Relaxed surfaces of TeNi7Pt4 (P4/mmm)

Miller indices refer to the conventional cell with roughly a = 3.8 Å, c = 10.7 Å. A slab's termination, or an adsorbate's site, needn't be the most stable one. Unless it was free, the lattice is the bulk crystal's, which may come from another functional.

A (001) slab (14 Ni, 8 Pt and 2 Te atoms, net moment 13.7 μB), relaxed in r2SCAN:
24
Lattice="5.3951 0 0 0 5.3951 0 0 0 24.9617" pbc="T T F"
Te 0 0 7.128
Ni 2.698 0 7.552
Ni 1.308 1.399 8.876
Ni 4.087 1.399 8.876
Ni 1.308 3.996 8.876
Ni 4.087 3.996 8.876
Pt 2.698 2.698 10.596
Pt 0 0 10.735
Pt 2.698 0 10.687
Pt 0 2.698 10.667
Ni 1.349 1.349 12.481
Ni 4.046 1.349 12.481
Ni 1.349 4.046 12.481
Ni 4.046 4.046 12.481
Pt 2.698 2.698 14.227
Pt 2.698 0 14.294
Pt 0 2.698 14.275
Pt 0 0 14.366
Ni 1.39 1.299 16.086
Ni 4.005 1.299 16.086
Ni 1.39 4.096 16.086
Ni 4.005 4.096 16.086
Ni 0 2.698 17.41
Te 2.698 2.698 17.834

A (001) slab (7 Ni, 4 Pt and 1 Te atoms, net moment 6.5 μB), relaxed in r2SCAN with the first 4 atoms held:
12
Lattice="3.8149 0 0 0 3.8149 0 0 0 23.2089" pbc="T T F"
Pt 0 0 10.728
Pt 1.907 1.907 10.67
Ni 1.907 0 12.481
Ni 0 1.907 12.481
Te 0 0 7.015
Ni 1.907 1.907 7.359
Ni 1.907 0 8.889
Ni 0 1.907 8.889
Pt 0 0 14.264
Pt 1.907 1.907 14.341
Ni 1.907 0 16.027
Ni 0 1.907 16.027

A (001) slab with H added as an adsorbate (1 H, 28 Ni, 16 Pt and 4 Te atoms, net moment 27.2 μB), relaxed in r2SCAN with the first 28 atoms held:
49
Lattice="5.3951 5.3951 0 -5.3951 5.3951 0 0 0 24.9617" pbc="T T F"
Te 0 0 5.878
Te 0 5.395 5.878
Ni -2.698 5.395 6.302
Ni 2.698 5.395 6.302
Ni -1.308 1.399 7.626
Ni 1.308 1.399 7.626
Ni -1.308 3.996 7.626
Ni 1.308 3.996 7.626
Ni -1.308 6.794 7.626
Ni 1.308 6.794 7.626
Ni -1.308 9.391 7.626
Ni 1.308 9.391 7.626
Pt -2.698 2.698 9.346
Pt 2.698 2.698 9.346
Pt 0 2.698 9.417
Pt -2.698 5.395 9.437
Pt 2.698 5.395 9.437
Pt 0 8.093 9.417
Pt 0 0 9.485
Pt 0 5.395 9.485
Ni -1.349 1.349 11.231
Ni 1.349 1.349 11.231
Ni -4.046 4.046 11.231
Ni -1.349 4.046 11.231
Ni 1.349 4.046 11.231
Ni 4.046 4.046 11.231
Ni -1.349 6.744 11.231
Ni 1.349 6.744 11.231
Pt 0 2.706 13.012
Pt -2.7 5.39 13.05
Pt 2.7 5.39 13.05
Pt -2.688 8.092 12.986
Pt 0 8.092 13.029
Pt 2.688 8.092 12.986
Pt 0 0.008 13.08
Pt 0 5.396 13.113
Ni -1.384 4.084 14.835
Ni 1.384 4.084 14.835
Ni -4.014 6.711 14.822
Ni -1.397 6.683 14.834
Ni 1.397 6.683 14.834
Ni 4.014 6.711 14.822
Ni -4.017 4.148 14.866
Ni 4.017 4.148 14.866
H 0 9.677 15.832
Ni 0 2.695 16.177
Ni 0 8.043 16.172
Te -2.682 2.683 16.571
Te 2.682 2.683 16.571

A (001) slab with H added as an adsorbate (1 H, 28 Ni, 16 Pt and 4 Te atoms, net moment 27.1 μB), relaxed in r2SCAN with the first 28 atoms held:
49
Lattice="5.3951 5.3951 0 -5.3951 5.3951 0 0 0 24.9617" pbc="T T F"
Te 0 0 5.878
Te 0 5.395 5.878
Ni -2.698 5.395 6.302
Ni 2.698 5.395 6.302
Ni -1.308 1.399 7.626
Ni 1.308 1.399 7.626
Ni -1.308 3.996 7.626
Ni 1.308 3.996 7.626
Ni -1.308 6.794 7.626
Ni 1.308 6.794 7.626
Ni -1.308 9.391 7.626
Ni 1.308 9.391 7.626
Pt -2.698 2.698 9.346
Pt 2.698 2.698 9.346
Pt 0 2.698 9.417
Pt -2.698 5.395 9.437
Pt 2.698 5.395 9.437
Pt 0 8.093 9.417
Pt 0 0 9.485
Pt 0 5.395 9.485
Ni -1.349 1.349 11.231
Ni 1.349 1.349 11.231
Ni -4.046 4.046 11.231
Ni -1.349 4.046 11.231
Ni 1.349 4.046 11.231
Ni 4.046 4.046 11.231
Ni -1.349 6.744 11.231
Ni 1.349 6.744 11.231
Pt -2.693 2.706 12.984
Pt 0 2.702 13.029
Pt -2.706 5.395 13.036
Pt 2.702 5.395 13.042
Pt -2.693 8.084 12.984
Pt 0 8.088 13.029
Pt 0.004 5.395 13.088
Pt 5.393 5.395 13.107
Ni -4.021 4.098 14.832
Ni 1.394 4.1 14.827
Ni 4.009 4.102 14.835
Ni -4.021 6.692 14.832
Ni 1.394 6.69 14.827
Ni 4.009 6.688 14.835
Ni -1.386 4.119 14.87
Ni -1.386 6.671 14.87
H -1.164 5.395 15.797
Ni 0.01 2.701 16.158
Ni 0.01 8.089 16.158
Te 2.683 2.725 16.572
Te 2.683 8.066 16.572

A (001) slab with CO added as an adsorbate (1 C, 28 Ni, 1 O, 16 Pt and 4 Te atoms, net moment 27.2 μB), relaxed in r2SCAN with the first 28 atoms held:
50
Lattice="5.3951 5.3951 0 -5.3951 5.3951 0 0 0 24.9617" pbc="T T F"
Te 0 0 5.878
Te 0 5.395 5.878
Ni -2.698 5.395 6.302
Ni 2.698 5.395 6.302
Ni -1.308 1.399 7.626
Ni 1.308 1.399 7.626
Ni -1.308 3.996 7.626
Ni 1.308 3.996 7.626
Ni -1.308 6.794 7.626
Ni 1.308 6.794 7.626
Ni -1.308 9.391 7.626
Ni 1.308 9.391 7.626
Pt -2.698 2.698 9.346
Pt 2.698 2.698 9.346
Pt 0 2.698 9.417
Pt -2.698 5.395 9.437
Pt 2.698 5.395 9.437
Pt 0 8.093 9.417
Pt 0 0 9.485
Pt 0 5.395 9.485
Ni -1.349 1.349 11.231
Ni 1.349 1.349 11.231
Ni -4.046 4.046 11.231
Ni -1.349 4.046 11.231
Ni 1.349 4.046 11.231
Ni 4.046 4.046 11.231
Ni -1.349 6.744 11.231
Ni 1.349 6.744 11.231
Pt -0.005 2.691 13.03
Pt 2.703 2.712 12.988
Pt -2.69 5.395 13.036
Pt 2.685 5.395 13.038
Pt -0.005 8.099 13.03
Pt 2.703 8.078 12.988
Pt -5.391 5.395 13.064
Pt -0.004 5.395 13.104
Ni -4.009 4.099 14.805
Ni -1.389 4.109 14.834
Ni 1.366 4.099 14.827
Ni -4.009 6.691 14.805
Ni -1.389 6.681 14.834
Ni 1.366 6.691 14.827
Ni 4.023 4.142 14.937
Ni 4.023 6.648 14.937
Ni 0.019 2.715 16.176
C 4.502 5.395 16.23
Ni 0.019 8.076 16.176
Te -2.747 2.777 16.572
Te -2.747 8.013 16.572
O 4.826 5.395 17.364

A (001) slab with CO added as an adsorbate (1 C, 28 Ni, 1 O, 16 Pt and 4 Te atoms, net moment 26.6 μB), relaxed in r2SCAN with the first 28 atoms held:
50
Lattice="5.3951 5.3951 0 -5.3951 5.3951 0 0 0 24.9617" pbc="T T F"
Te 0 0 5.878
Te 0 5.395 5.878
Ni -2.698 5.395 6.302
Ni 2.698 5.395 6.302
Ni -1.308 1.399 7.626
Ni 1.308 1.399 7.626
Ni -1.308 3.996 7.626
Ni 1.308 3.996 7.626
Ni -1.308 6.794 7.626
Ni 1.308 6.794 7.626
Ni -1.308 9.391 7.626
Ni 1.308 9.391 7.626
Pt -2.698 2.698 9.346
Pt 2.698 2.698 9.346
Pt 0 2.698 9.417
Pt -2.698 5.395 9.437
Pt 2.698 5.395 9.437
Pt 0 8.093 9.417
Pt 0 0 9.485
Pt 0 5.395 9.485
Ni -1.349 1.349 11.231
Ni 1.349 1.349 11.231
Ni -4.046 4.046 11.231
Ni -1.349 4.046 11.231
Ni 1.349 4.046 11.231
Ni 4.046 4.046 11.231
Ni -1.349 6.744 11.231
Ni 1.349 6.744 11.231
Pt 0 2.711 12.998
Pt -2.697 5.388 13.036
Pt 2.697 5.388 13.036
Pt -2.677 8.097 12.974
Pt 2.677 8.097 12.974
Pt 0 0.013 13.075
Pt 0 5.393 13.117
Pt 0 8.095 13.081
Ni -1.384 4.069 14.837
Ni 1.384 4.069 14.837
Ni -3.996 6.759 14.78
Ni 3.996 6.759 14.78
Ni -4.01 4.253 14.933
Ni 4.01 4.253 14.933
Ni -1.41 6.609 14.85
Ni 1.41 6.609 14.85
Ni 0 8.112 16.052
Ni 0 2.659 16.196
C 0 9.995 16.27
Te -2.705 8.039 16.557
Te 2.705 8.039 16.557
O 0 10.682 17.244
